Relaxed point defects in SnMn4Ca27O32 (Cmmm)

Each is one defect in a periodic cell, named by the atoms that it adds and removes. Nearby atoms may have rearranged, and its site needn't be the most stable one. Unless it was free, the lattice is the bulk crystal's, which may come from another functional.

One Mn vacancy (Ca54Mn7O64Sn2, net moment 5 μB), relaxed in r2SCAN+U:
127
Lattice="0 -13.4602 0 6.7392 -6.7301 -9.5278 0 26.9205 19.0557" pbc="T T T"
O 6.732 -6.73 -7.378
Ca 6.728 -13.46 -4.775
O 5.098 -11.73 -4.798
O 5.064 -8.413 -4.801
O 5.064 -5.046 -4.801
O 5.098 -1.73 -4.798
O 3.363 -13.46 -2.62
O 6.697 -6.729 -2.5
Ca 1.733 -11.811 -2.38
O 3.356 -10.112 -2.374
Ca 5.039 -8.43 -2.429
O 3.358 -6.73 -2.378
Ca 5.039 -5.029 -2.429
O 3.356 -3.347 -2.374
Ca 1.733 -1.649 -2.379
Ca 5.032 -1.647 -2.359
Ca 5.032 1.648 -2.359
Sn 0.012 -13.46 -0.016
O 1.383 -11.874 -0.015
O 1.716 -8.403 -0.016
O 4.97 -8.353 -0.015
Mn 3.268 -6.731 -0.015
Sn 6.573 -6.73 -0.015
O 1.718 -5.057 -0.016
O 4.976 -5.106 -0.015
Ca 3.403 -3.297 -0.015
O 5.206 -1.849 -0.015
O 1.383 -1.586 -0.015
Ca 6.66 0.001 -0.015
O 5.207 1.851 -0.015
Ca 3.402 3.297 -0.015
O 3.358 -6.73 2.347
O 3.356 -3.348 2.343
Ca 1.733 -1.649 2.349
Ca 5.032 -1.647 2.328
Ca 1.733 1.649 2.349
Ca 5.032 1.648 2.328
O 3.356 3.348 2.343
Ca 1.678 -8.421 2.372
O 0 -6.73 2.361
Ca 1.678 -5.039 2.372
Ca 5.039 -5.029 2.398
O 0.002 -3.353 2.396
O 0.002 3.354 2.397
Ca 5.039 5.03 2.397
O 6.697 6.731 2.468
O 3.363 0 2.589
O 1.668 -5.025 4.749
Ca 3.367 -3.35 4.749
O 1.639 -1.709 4.75
Ca 0.005 0 4.743
Ca 6.728 0.001 4.744
O 1.639 1.71 4.75
Ca 3.367 3.351 4.749
O 1.668 5.026 4.749
Mn 0.008 -3.377 4.753
Ca 3.378 0.001 4.798
O 5.098 1.731 4.767
Mn 0.008 3.378 4.753
O 5.064 5.047 4.77
Ca 3.354 6.731 4.752
O 5.064 8.414 4.77
O 5.098 11.731 4.767
O 0.009 -3.345 7.085
Ca 1.686 1.685 7.15
Ca 5.062 1.686 7.137
O 0.009 3.346 7.085
O 3.389 3.383 7.134
Ca 1.674 5.05 7.129
Ca 5.049 5.036 7.113
O 0 6.731 7.134
Ca 1.673 8.412 7.129
Ca 5.049 8.425 7.113
O 3.389 10.078 7.134
Ca 5.062 11.775 7.137
O 3.375 6.731 7.154
Ca 1.686 11.776 7.15
O 3.366 13.461 7.205
O 6.732 6.73 7.347
Ca 0.064 3.348 9.512
Ca 3.415 3.395 9.512
O 1.772 5.101 9.512
O 5.17 5.243 9.512
Mn 3.274 6.73 9.512
O 5.17 8.217 9.512
O 1.772 8.361 9.512
Ca 0.064 10.115 9.512
Ca 3.416 10.065 9.512
O 1.873 11.689 9.512
O 5.077 11.76 9.512
Mn 3.309 13.459 9.512
Ca 6.723 13.461 9.512
O 1.87 15.232 9.512
O 5.076 15.162 9.512
O 3.366 13.461 11.82
Ca 1.674 5.05 11.896
O 0 6.731 11.891
O 3.375 6.731 11.871
Ca 1.674 8.412 11.896
Ca 5.049 8.425 11.911
O 0.009 10.115 11.94
O 3.389 10.078 11.891
Ca 1.686 11.776 11.875
Ca 5.062 11.776 11.888
Ca 1.686 15.145 11.875
Ca 5.062 15.146 11.888
O 0.01 16.807 11.94
O 3.389 16.844 11.89
Ca 5.049 18.497 11.911
Ca 3.378 13.461 14.227
O 1.668 8.435 14.276
Mn 0.008 10.083 14.272
Ca 3.367 10.11 14.276
O 1.639 11.752 14.275
Ca 0.005 13.461 14.282
O 1.639 15.17 14.275
Mn 0.008 16.839 14.272
Ca 3.367 16.811 14.276
O 1.668 18.486 14.276
Ca 3.354 20.191 14.272
O 0.002 10.107 16.628
O 0.002 16.814 16.628
Ca 1.678 18.5 16.652
O 0 20.191 16.664
Ca 1.679 21.882 16.652
Ca 0.005 16.86 19.04
Ca 0.005 23.522 19.04
